Relaxed structures: Sc3GeS2

Films of Sc3GeS2 with (001) faces were cut to different thicknesses. Each has the bulk's composition, and bare surfaces. Indices refer to the conventional cell of the ordered crystal (Immm). On the cubic axes of the simpler crystal in which S and Ge aren't told apart, (001) is of the type {110}. The in-plane lattice was held at the bulk's, and all atoms relaxed.

The (001) surface of Sc3GeS2 (Immm), 5.6 Å film, relaxed in r2SCAN:
6
Lattice="5.3178 0 0 0 3.7581 0 0 0 16.7792" pbc="T T F"
S 2.659 0 6.476
Sc 0 0 6.64
Ge 0 1.879 8.39
Sc 2.659 1.879 8.39
Sc 0 0 10.139
S 2.659 0 10.303

The (001) surface of Sc3GeS2 (Immm), 5.6 Å film, relaxed in PBEsol:
6
Lattice="5.2559 0 0 0 3.7066 0 0 0 16.7792" pbc="T T F"
S 2.628 0 6.487
Sc 0 0 6.638
Ge 0 1.853 8.39
Sc 2.628 1.853 8.39
Sc 0 0 10.141
S 2.628 0 10.292

The (001) surface of Sc3GeS2 (Immm), 11.2 Å film, relaxed in r2SCAN:
12
Lattice="5.3178 0 0 0 3.7581 0 0 0 22.3616" pbc="T T F"
S 2.659 0 6.427
Sc 0 0 6.672
Sc 2.659 1.879 8.279
Ge 0 1.879 8.395
S 2.659 0 10.217
Sc 0 0 10.298
S 0 1.879 12.145
Sc 2.659 1.879 12.064
Ge 2.659 0 13.967
Sc 0 0 14.083
Sc 2.659 1.879 15.689
S 0 1.879 15.934

The (001) surface of Sc3GeS2 (Immm), 11.2 Å film, relaxed in PBEsol:
12
Lattice="5.2559 0 0 0 3.7066 0 0 0 22.3616" pbc="T T F"
S 2.628 0 6.48
Sc 0 0 6.704
Sc 2.628 1.853 8.33
Ge 0 1.853 8.435
S 2.628 0 10.215
Sc 0 0 10.339
Sc 2.628 1.853 12.022
S 0 1.853 12.147
Ge 2.628 0 13.926
Sc 0 0 14.032
Sc 2.628 1.853 15.658
S 0 1.853 15.881

The (001) surface of Sc3GeS2 (Immm), 16.7 Å film, relaxed in r2SCAN:
18
Lattice="5.3178 0 0 0 3.7581 0 0 0 27.9439" pbc="T T F"
S 2.659 0 6.395
Sc 0 0 6.634
Sc 2.659 1.879 8.235
Ge 0 1.879 8.356
S 2.659 0 10.2
Sc 0 0 10.252
S 0 1.879 12.096
Sc 2.659 1.879 12.082
Sc 0 0 13.972
Ge 2.659 0 13.972
S 0 1.879 15.848
Sc 2.659 1.879 15.862
Sc 0 0 17.692
S 2.659 0 17.744
Ge 0 1.879 19.588
Sc 2.659 1.879 19.709
Sc 0 0 21.31
S 2.659 0 21.549

The (001) surface of Sc3GeS2 (Immm), 16.7 Å film, relaxed in PBEsol:
18
Lattice="5.2559 0 0 0 3.7066 0 0 0 27.9439" pbc="T T F"
S 2.628 0 6.484
Sc 0 0 6.701
Sc 2.628 1.853 8.323
Ge 0 1.853 8.433
S 2.628 0 10.235
Sc 0 0 10.33
S 0 1.853 12.132
Sc 2.628 1.853 12.07
Sc 0 0 13.972
Ge 2.628 0 13.972
S 0 1.853 15.812
Sc 2.628 1.853 15.874
Sc 0 0 17.613
S 2.628 0 17.709
Ge 0 1.853 19.511
Sc 2.628 1.853 19.621
Sc 0 0 21.243
S 2.628 0 21.46

The (001) surface of Sc3GeS2 (Immm), 22.3 Å film, relaxed in r2SCAN:
24
Lattice="5.3178 0 0 0 3.7581 0 0 0 33.5263" pbc="T T F"
S 2.659 0 6.359
Sc 0 0 6.595
Sc 2.659 1.879 8.201
Ge 0 1.879 8.318
Sc 0 0 10.219
S 2.659 0 10.159
Sc 2.659 1.879 12.042
S 0 1.879 12.059
Sc 0 0 13.916
Ge 2.659 0 13.931
S 0 1.879 15.826
Sc 2.659 1.879 15.812
Sc 0 0 17.714
S 2.659 0 17.7
Ge 0 1.879 19.595
Sc 2.659 1.879 19.611
Sc 0 0 21.485
S 2.659 0 21.467
Sc 2.659 1.879 23.308
S 0 1.879 23.367
Ge 2.659 0 25.208
Sc 0 0 25.325
Sc 2.659 1.879 26.931
S 0 1.879 27.167

The (001) surface of Sc3GeS2 (Immm), 22.3 Å film, relaxed in PBEsol:
24
Lattice="5.2559 0 0 0 3.7066 0 0 0 33.5263" pbc="T T F"
S 2.628 0 6.489
Sc 0 0 6.703
Sc 2.628 1.853 8.329
Ge 0 1.853 8.435
S 2.628 0 10.234
Sc 0 0 10.336
S 0 1.853 12.134
Sc 2.628 1.853 12.07
Sc 0 0 13.958
Ge 2.628 0 13.97
S 0 1.853 15.828
Sc 2.628 1.853 15.861
Sc 0 0 17.666
S 2.628 0 17.698
Ge 0 1.853 19.556
Sc 2.628 1.853 19.569
S 2.628 0 21.392
Sc 0 0 21.457
Sc 2.628 1.853 23.19
S 0 1.853 23.292
Ge 2.628 0 25.091
Sc 0 0 25.197
Sc 2.628 1.853 26.823
S 0 1.853 27.037
